Relaxed surfaces of Ac2NiPdIn (Amm2)

Miller indices refer to the conventional cell with roughly a = 4.0 Å, b = 4.3 Å, c = 15.3 Å. A slab's termination, or an adsorbate's site, needn't be the most stable one. Unless it was free, the lattice is the bulk crystal's, which may come from another functional.

A (111) slab (10 Ac, 5 In, 5 Ni and 5 Pd atoms), relaxed in r2SCAN with the first 5 atoms held:
25
Lattice="5.9131 0 0 -1.5238 7.748 0 0 0 28.5422" pbc="T T F"
Pd 1.706 3.078 13.702
Ac 4.662 4.081 13.897
In 1.706 6.147 14.298
Ac 0.273 0.34 14.675
Ni 3.23 1.19 14.84
Pd 1.494 4.343 8.107
Ac 4.423 5.109 8.156
In 1.528 7.269 8.519
Ac 0.108 1.468 8.935
Ni 3 2.288 9.034
Pd 4.567 3.663 10.776
Ac 1.606 4.612 11.011
In 4.573 6.684 11.357
Ac 3.147 0.933 11.778
Ni 0.192 1.737 11.889
Pd 4.772 2.561 16.636
Ac 1.806 3.481 16.808
In 4.759 5.589 17.231
Ac 1.806 7.585 17.538
Ni 0.37 0.663 17.8
Pd 1.947 2.064 19.6
Ac 4.87 2.947 19.686
In 1.919 5.048 20.03
Ac -1.009 7.099 20.341
Ni 1.975 7.729 20.283

A (104) slab (12 Ac, 6 In, 6 Ni and 6 Pd atoms), relaxed in r2SCAN with the first 10 atoms held:
30
Lattice="4.2451 0 0 2.1225 11.2083 0 0 0 30.9681" pbc="T T F"
Ni 2.123 7.153 13.487
Ac 2.123 10.468 14.042
In 2.123 2.199 14.191
Ac 4.245 5.053 14.247
Pd 4.245 8.263 14.688
Ni 2.123 4.129 16.28
Ac 2.123 7.444 16.835
Ac 4.245 2.029 17.04
In 4.245 10.384 16.984
Pd 4.245 5.239 17.482
Ac 4.244 5.248 8.412
Ni 4.244 1.989 8.516
Ac 4.244 11.059 8.637
In 2.122 8.1 8.773
Pd 2.122 3.241 9.171
Ni 2.121 10.207 10.556
Ac 4.245 2.289 11.28
In 2.122 5.313 11.265
Ac 4.244 8.119 11.52
Pd 2.122 0.061 11.85
Ni 2.123 1.116 19.138
Ac 2.123 4.377 19.567
Ac 2.123 10.208 19.809
In 4.246 7.272 19.888
Pd 4.246 2.195 20.386
Ni 4.245 9.211 21.815
In 4.246 4.431 22.364
Ac 2.124 1.427 22.464
Ac 2.123 7.32 22.656
Pd 2.123 10.395 22.771

A (115) slab (12 Ac, 6 In, 6 Ni and 6 Pd atoms), relaxed in r2SCAN with the first 10 atoms held:
30
Lattice="5.9131 0 0 -1.7058 10.6033 0 0 0 27.7943" pbc="T T F"
Ac 4.662 1.792 12.14
Ni 1.706 2.413 12.743
Pd 0.182 4.616 12.823
In 3.048 8.918 12.882
Ac 3.139 5.349 13.535
Ac 0.091 10.336 14.259
Ni 4.753 0.354 14.863
Pd 3.23 2.557 14.943
In 0.182 6.859 15.001
Ac 0.273 3.29 15.655
Ac 4.501 5.909 8.034
In 4.553 2.461 8.834
Pd -0.111 8.748 8.833
Ni 1.445 6.705 8.865
Ac 2.905 9.527 9.249
Ac 1.598 3.873 9.991
In 1.671 0.401 10.64
Ni 4.597 4.539 10.578
Pd 3.114 6.74 10.779
Ac 0.107 7.428 11.463
Ac 3.131 8.27 16.329
Ni 0.116 8.865 16.993
Pd 0.352 0.461 17.088
In 3.25 4.751 17.293
Ac 3.335 1.22 17.805
Ac 0.269 6.208 18.513
Ni 3.38 7.009 18.798
In 0.382 2.663 19.008
Pd 1.697 8.943 19.03
Ac -1.258 9.716 19.797

A (001) slab (4 Ac, 2 In, 2 Ni and 2 Pd atoms), relaxed in r2SCAN with the first 4 atoms held:
10
Lattice="4.1164 0 0 0 4.2451 0 0 0 28.9071" pbc="T T F"
Pd 0 2.123 12.38
Ac 2.058 0 13.401
In 0 2.123 15.506
Ac 2.058 0 17.483
In 0 0 8.016
Ac 2.058 2.123 9.847
Ni 0 0 10.793
Ni 0 2.123 18.413
Pd 0 0 19.997
Ac 2.058 2.123 20.913

A (113) slab (12 Ac, 6 In, 6 Ni and 6 Pd atoms), relaxed in r2SCAN with the first 10 atoms held:
30
Lattice="5.9131 0 0 1.3418 8.8033 0 0 0 30.0594" pbc="T T F"
In 1.524 5.906 13.006
Pd 4.571 1.717 13.986
Ac 4.48 7.614 14.002
Ni 1.524 8.363 14.438
Ac 1.615 2.6 14.5
In 4.571 4.418 15.56
Pd 1.706 0.229 16.539
Ac 1.615 6.126 16.555
Ni 4.571 6.875 16.992
Ac 4.662 1.112 17.053
In 5.905 0.207 8.24
Ac 2.976 1.83 8.927
Pd 4.409 4.783 9.108
Ni 5.855 2.574 9.417
Ac 1.452 5.623 9.372
In 4.439 7.447 10.283
Pd 1.554 3.251 11.401
Ac 0.139 0.318 11.551
Ni 3.074 1.066 11.8
Ac 4.487 4.107 11.938
In 1.704 2.937 18.09
Ac 4.667 4.664 19.06
Pd 6.103 7.574 19.159
Ni 1.649 5.356 19.564
Ac 3.17 8.409 19.618
In 4.789 1.453 20.742
Pd 3.249 5.915 21.547
Ac 1.817 3.217 21.58
Ni 4.932 3.972 21.765
Ac 6.205 6.884 22.093

A (001) slab (4 Ac, 2 In, 2 Ni and 2 Pd atoms), relaxed in r2SCAN with the first 3 atoms held:
10
Lattice="4.1164 0 0 0 4.2451 0 0 0 29.0344" pbc="T T F"
In 0 0 13.529
Ac 2.058 2.123 15.506
Ni 0 0 16.373
Ac 2.058 0 7.931
Ni 0 2.123 8.864
Pd 0 0 10.391
Ac 2.058 2.123 11.419
Pd 0 2.123 17.966
Ac 2.058 0 19.064
In 0 2.123 20.972

A (113) slab (24 Ac, 12 In, 12 Ni and 12 Pd atoms), relaxed in r2SCAN with the first 22 atoms held:
60
Lattice="8.905 0 0 -1.782 11.6912 0 0 0 31.1191" pbc="T T F"
In 5.177 5.229 13.006
In 4.286 11.075 13.006
Pd 1.495 1.585 13.986
Ac 7.311 2.564 14.002
Pd 0.604 7.431 13.986
Ac 6.42 8.409 14.002
Ni 7.606 5.599 14.438
Ni 6.715 11.445 14.438
Ac 1.922 4.641 14.5
Ac 1.031 10.487 14.5
In 4.165 1.992 15.56
In 3.274 7.838 15.56
Pd -0.408 4.194 16.539
Pd -1.299 10.039 16.539
Ac 5.409 5.172 16.555
Ac 4.518 11.018 16.555
Ni 6.594 2.362 16.992
Ni 5.703 8.208 16.992
Ac 0.91 1.404 17.053
Ac 0.019 7.25 17.053
In 2.262 4.601 18.113
In 1.371 10.446 18.113
In 0.232 0.045 8.217
Ac 1.336 3.244 8.953
Ac 0.433 8.938 8.967
Pd 4.451 2.268 9.103
Pd 3.648 8.155 9.087
Ac 3.961 11.143 9.325
Ni 2.522 0.491 9.415
Ac 4.82 5.286 9.445
Ni 1.946 6.323 9.618
In 7.11 2.575 10.323
In 6.182 8.495 10.347
Pd 1.64 10.635 11.373
Pd 2.59 4.751 11.51
Ac -0.563 5.799 11.464
Ac -1.447 11.627 11.539
Ni 0.591 2.973 11.785
Ni -0.276 8.803 11.775
Ac 3.831 2 11.948
Ac 2.948 7.892 11.958
Ac 4.391 1.922 19.089
Ac 3.51 7.794 19.098
Pd 7.484 0.972 19.151
Pd 6.617 6.806 19.161
Ac 6.977 9.863 19.529
Ac 7.892 4.004 19.615
Ni 4.642 5.029 19.567
Ni 3.804 10.852 19.624
In 1.238 1.313 20.833
In 0.284 7.27 20.847
Pd 5.405 3.538 21.541
Ac 2.516 4.584 21.567
Pd 4.71 9.38 21.662
Ac 1.657 10.391 21.68
Ni 3.729 1.613 21.782
Ni 2.85 7.499 21.763
Ac 6.884 0.815 22.122
Ac 5.953 6.583 22.145
In 7.248 9.789 22.868

A (013) slab (10 Ac, 5 In, 5 Ni and 5 Pd atoms), relaxed in r2SCAN with the first 13 atoms held:
25
Lattice="4.1164 0 0 0 9.9194 0 0 0 31.4974" pbc="T T F"
Ac 2.058 2.502 12.226
In 0 5.38 12.584
Ac 2.058 8.357 12.861
Pd 0 0.583 13.833
Ni 0 3.2 14.41
Ac 2.058 5.227 15.481
In 0 8.105 15.839
Ac 2.058 1.162 16.116
Pd 0 3.308 17.087
Ni 0 5.925 17.665
Ac 2.058 7.952 18.736
In 0 0.911 19.094
Ac 2.058 3.887 19.371
Ni 0 7.599 8.324
Ac 2.058 9.67 8.967
Ac 2.058 5.632 9.431
In 0 2.646 9.469
Pd 0 7.642 10.77
Ni 0 0.442 11.064
Pd 0 6.035 20.409
Ni 0 8.717 20.872
Ac 2.058 0.715 22.026
In 0 3.696 22.164
Ac 2.058 6.619 22.659
Pd 0 8.72 23.398

A (1 0 12) slab (18 Ac, 9 In, 9 Ni and 9 Pd atoms), relaxed in r2SCAN with the first 20 atoms held:
45
Lattice="4.2451 0 0 2.1225 25.8428 0 0 0 28.9324" pbc="T T F"
Pd 2.123 1.345 12.181
Ac 4.245 3.613 12.552
In 2.123 10.133 12.746
Ac 4.245 16.616 12.818
Ni 2.123 18.839 13.041
Pd 4.245 23.254 13.393
Ac 2.123 25.522 13.763
In 2.123 6.199 13.957
Ac 4.245 12.682 14.03
Ni 2.123 14.904 14.253
Pd 4.245 19.32 14.604
Ac 2.123 21.588 14.975
In 2.123 2.265 15.169
Ac 4.245 8.748 15.241
Ni 2.123 10.97 15.464
Pd 4.245 15.386 15.816
Ac 2.123 17.654 16.186
In 4.245 24.174 16.38
Ac 4.245 4.814 16.453
Ni 2.123 7.036 16.676
In 2.123 25.677 8.108
In 2.123 22.294 9.142
Ac 2.122 2.605 9.163
Ni 4.245 4.582 9.952
In 2.122 17.81 10.49
Ac 4.245 24.544 10.477
Ni 4.245 0.995 10.62
Pd 2.123 5.413 11.1
Ac 4.245 7.541 11.34
Ac 4.245 20.543 11.464
In 2.122 14.211 11.59
Ni 2.123 22.77 11.877
Pd 4.245 11.428 17.024
Ac 2.122 13.662 17.312
In 4.245 20.329 17.437
Ac 4.245 0.899 17.61
Ni 2.123 3.134 17.971
Pd 4.245 7.488 18.242
Ac 2.122 9.712 18.522
Ac 2.123 22.882 18.863
Ni 4.245 24.979 18.975
Pd 4.245 3.546 19.492
Ac 2.123 5.78 19.742
Pd 2.122 25.566 20.37
Ac 2.122 1.8 20.923

A (1 1 11) slab (18 Ac, 9 In, 9 Ni and 9 Pd atoms), relaxed in r2SCAN with the first 20 atoms held:
45
Lattice="5.9131 0 0 0.9778 17.945 0 0 0 28.9241" pbc="T T F"
Ac 4.116 13.468 12.196
Ac 1.433 3.709 12.256
Pd 1.524 0.599 12.584
In 1.342 7.277 12.91
Ni 1.16 13.836 12.981
Ac 1.251 10.792 13.448
Ac 4.48 1.032 13.509
Pd 5.549 15.867 13.836
In 4.389 4.601 14.163
Ni 4.207 11.159 14.234
Ac 4.298 8.115 14.701
Ac 2.593 16.3 14.762
Pd 2.684 13.191 15.089
In 1.524 1.924 15.415
Ni 1.342 8.483 15.486
Ac 1.433 5.439 15.954
Ac 5.64 13.624 16.014
Pd 5.731 10.514 16.341
Ni 4.389 5.806 16.739
In 5.549 17.192 16.668
In 6.765 17.894 8.2
Ac 5.793 3.556 8.568
In 4.261 15.657 9.218
Ac 2.883 1.041 9.649
Ni 2.765 4.02 9.589
Pd 1.215 5.931 10.329
Ni 5.902 1.347 10.515
In 1.051 12.516 10.576
Ac 4.246 6.513 10.977
Ac 1.213 16.085 10.988
Pd 4.43 3.378 11.435
In 4.251 10.059 11.731
Ni 4.111 16.613 11.753
Ac 4.47 2.789 17.141
Ac 2.768 10.947 17.245
Pd 2.84 7.828 17.601
In 2.703 14.549 17.663
Ni 1.467 3.126 18.012
Ac 1.625 0.044 18.43
Ac 5.797 8.21 18.427
Pd 5.879 5.156 18.862
Ni 4.749 0.717 18.974
Ac 2.925 5.527 19.668
Pd 3.053 2.451 19.927
Ac 5.982 2.784 20.802

A (011) slab (8 Ac, 4 In, 4 Ni and 4 Pd atoms), relaxed in r2SCAN with the first 8 atoms held:
20
Lattice="4.1164 0 0 0 7.8964 0 0 0 31.0582" pbc="T T F"
Pd 0 5.205 12.662
In 0 2.194 13.502
Ni 0 7.352 14.266
Ac 2.058 4.792 14.98
Ac 2.058 0.861 16.078
Pd 0 6.346 16.75
In 0 3.336 17.591
Ni 0 0.596 18.355
Ac 2.058 6.312 8.073
Pd 0 3.943 8.735
In 0 1.077 9.402
Ni 0 6.277 10.037
Ac 2.058 3.631 10.885
Ac 2.058 7.587 12.028
Ac 2.058 5.98 19.08
Ac 2.058 1.999 20.096
Pd 0 7.271 21.062
In 0 4.463 21.771
Ni 0 1.781 22.144
Ac 2.058 7.598 23.146

A (219) slab (18 Ac, 9 In, 9 Ni and 9 Pd atoms), relaxed in r2SCAN with the first 15 atoms held:
45
Lattice="9.4354 0 0 1.6818 11.2829 0 0 0 26.5178" pbc="T T F"
Ac 0.784 3.394 11.645
Ni 7.411 2.125 11.661
In 9.207 6.778 12.057
Pd 9.321 0.339 12.245
Ac 8.195 10.249 12.376
Ni 3.592 3.493 12.91
Ac 6.399 4.762 12.894
In 5.388 8.146 13.306
Pd 5.502 1.707 13.494
Ac 2.694 0.334 13.624
Ac 2.58 6.129 14.142
Ni 9.207 4.861 14.158
In 1.568 9.514 14.554
Pd 1.682 3.075 14.742
Ac 8.309 1.702 14.872
Ac 4.456 10.639 8.068
In 1.713 2.716 8.471
Ni 1.941 9.295 8.523
Ac 10.323 6.189 8.634
Pd 3.636 7.443 8.812
Ac 8.378 0.649 9.105
Ni 7.27 10.51 9.532
In 7.565 4.114 9.681
Pd 9.182 8.807 9.776
Ac 6.388 7.489 9.903
Ni 1.73 0.734 10.341
Ac 4.651 2.06 10.378
In 3.571 5.373 10.729
Pd 5.315 10.242 11.102
Ac 2.558 8.881 11.209
Ac 8.214 7.466 15.298
Ni 5.413 6.221 15.419
In 7.176 10.927 15.909
Pd 7.35 4.431 16.042
Ac 4.454 3.04 16.142
Ni 1.6 7.667 16.589
Ac 4.421 8.874 16.636
In 1.546 0.978 16.909
Pd 3.483 5.941 17.102
Ac 0.717 4.447 17.438
Ni 7.196 8.819 17.527
Ac 9.902 10.124 17.86
In 7.378 2.341 18.093
Pd 9.022 7.165 18.165
Ac 6.301 5.802 18.477
